Relaxed structures: Pm-3m TmAu(110) on P2/c ScNbO4(010)

3 cells of TmAu(110) on 2 of ScNbO4(010), with [1-10] along [100]; the film is strained by −2.1% and −4.1% in the plane and +3.3% along its normal. The learned potential PET-MAD placed the film on the substrate, for up to three pairs of terminations. DFT then relaxed up to 6 Å on each side of the interface, with the rest of the substrate held and the rest of the film rigid, and the same atoms of each slab alone.

The interface (15 Au, 16 Nb, 64 O, 16 Sc and 15 Tm atoms), relaxed in r2SCAN+rVV10:
126
Lattice="4.8177 0 0 0.2033 10.1758 0 0 0 48" pbc="T T F"
O 3.614 2.811 6.769
O 1.344 4.837 6.768
O 3.716 7.899 6.769
O 1.446 9.924 6.768
Sc 4.837 1.281 7.422
Sc 4.939 6.369 7.422
Nb 2.477 3.823 7.83
Nb 2.579 8.911 7.83
O 3.496 0.254 8.404
O 1.362 2.305 8.409
O 3.597 5.342 8.404
O 1.464 7.393 8.409
O 3.542 2.808 9.542
O 1.423 4.832 9.541
O 3.644 7.896 9.542
O 1.524 9.92 9.541
Nb 2.436 1.275 10.049
Nb 2.538 6.363 10.049
Sc 0.078 3.816 10.736
Sc 0.18 8.904 10.736
O 3.683 0.456 11.177
O 1.183 2.088 11.178
O 3.785 5.544 11.177
O 1.284 7.176 11.178
O 3.739 3.017 12.43
O 1.231 4.614 12.43
O 3.841 8.105 12.43
O 1.333 9.702 12.43
Sc 0.025 1.272 12.825
Sc 0.127 6.36 12.825
Nb 2.485 3.816 13.581
Nb 2.587 8.904 13.581
O 3.47 0.313 14.028
O 1.399 2.231 14.028
O 3.571 5.401 14.028
O 1.5 7.319 14.028
O 3.521 2.857 15.219
O 1.45 4.775 15.219
O 3.622 7.944 15.219
O 1.551 9.863 15.219
Nb 2.434 1.272 15.666
Nb 2.536 6.36 15.666
Sc 0.076 3.816 16.423
Sc 0.178 8.904 16.423
O 3.688 0.473 16.817
O 1.181 2.071 16.817
O 3.79 5.561 16.817
O 1.282 7.158 16.817
O 3.739 3.017 18.103
O 1.231 4.614 18.103
O 3.841 8.105 18.103
O 1.333 9.702 18.103
Sc 0.025 1.272 18.497
Sc 0.127 6.36 18.497
Nb 2.485 3.816 19.253
Nb 2.587 8.904 19.253
O 3.47 0.313 19.7
O 1.399 2.231 19.7
O 3.571 5.401 19.7
O 1.5 7.319 19.7
O 3.521 2.857 20.892
O 1.45 4.775 20.892
O 3.622 7.944 20.892
O 1.551 9.863 20.892
Nb 2.434 1.272 21.339
Nb 2.536 6.36 21.339
Sc 0.076 3.816 22.095
Sc 0.178 8.904 22.095
O 3.688 0.473 22.49
O 1.181 2.071 22.49
O 3.79 5.561 22.49
O 1.282 7.158 22.49
O 3.725 3.003 23.735
O 1.235 4.622 23.744
O 3.837 8.096 23.774
O 1.337 9.7 23.781
Sc 4.831 1.267 24.158
Sc 0.135 6.363 24.161
Nb 2.483 3.81 24.889
Nb 2.586 8.892 24.933
O 3.48 0.286 25.375
O 1.379 2.248 25.382
O 3.581 5.373 25.367
O 1.502 7.311 25.39
O 3.632 2.821 26.472
O 1.341 4.782 26.503
O 3.71 7.862 26.566
O 1.489 9.904 26.563
Nb 2.429 1.293 26.942
Nb 2.559 6.301 26.959
Sc 0.091 3.76 27.68
Sc 0.186 8.895 27.744
O 3.511 0.291 28.158
O 1.549 7.354 28.188
O 3.358 5.13 28.277
O 1.709 2.427 28.367
Tm 2.478 3.909 30.042
Tm 2.474 0.595 30.09
Tm 2.441 7.297 30.185
Au 4.962 8.995 30.625
Au 4.806 2.325 30.705
Au 0.126 5.531 30.718
Au 2.575 9.026 32.716
Au 2.4 2.229 32.762
Au 2.532 5.588 32.785
Tm 4.814 0.521 32.95
Tm 4.879 3.915 32.987
Tm 4.937 7.318 32.959
Tm 2.404 0.522 35.44
Au 4.846 2.219 35.44
Tm 2.471 3.914 35.44
Au 4.914 5.61 35.44
Tm 2.539 7.306 35.44
Au 4.982 9.002 35.44
Tm 4.811 0.526 38.028
Tm 4.879 3.918 38.028
Tm 4.947 7.31 38.028
Au 2.437 2.224 38.364
Au 2.504 5.617 38.364
Au 2.572 9.008 38.364
Au 4.842 2.225 40.478
Au 4.91 5.617 40.478
Au 4.977 9.009 40.478
Tm 2.4 0.529 40.896
Tm 2.468 3.921 40.896
Tm 2.536 7.313 40.896

The strained slab of Pm-3m TmAu(110) alone (15 Au and 15 Tm atoms), relaxed in r2SCAN+rVV10:
30
Lattice="4.8177 0 0 0.2033 10.1758 0 0 0 24" pbc="T T F"
Tm 2.414 0.464 6.788
Tm 2.482 3.856 6.788
Tm 2.549 7.248 6.788
Au 4.856 2.159 7.111
Au 4.924 5.551 7.111
Au 4.992 8.943 7.111
Au 2.448 2.16 9.279
Au 2.516 5.552 9.279
Au 2.584 8.944 9.279
Tm 4.823 0.464 9.48
Tm 4.891 3.856 9.48
Tm 4.959 7.247 9.48
Tm 2.416 0.461 11.985
Au 4.859 2.157 11.985
Tm 2.484 3.853 11.985
Au 4.926 5.549 11.985
Tm 2.551 7.244 11.985
Au 4.994 8.941 11.985
Tm 4.823 0.464 14.572
Tm 4.891 3.856 14.572
Tm 4.959 7.248 14.572
Au 2.449 2.163 14.908
Au 2.516 5.555 14.908
Au 2.584 8.947 14.908
Au 4.854 2.163 17.022
Au 4.922 5.555 17.022
Au 4.989 8.947 17.022
Tm 2.412 0.467 17.44
Tm 2.48 3.859 17.44
Tm 2.548 7.251 17.44
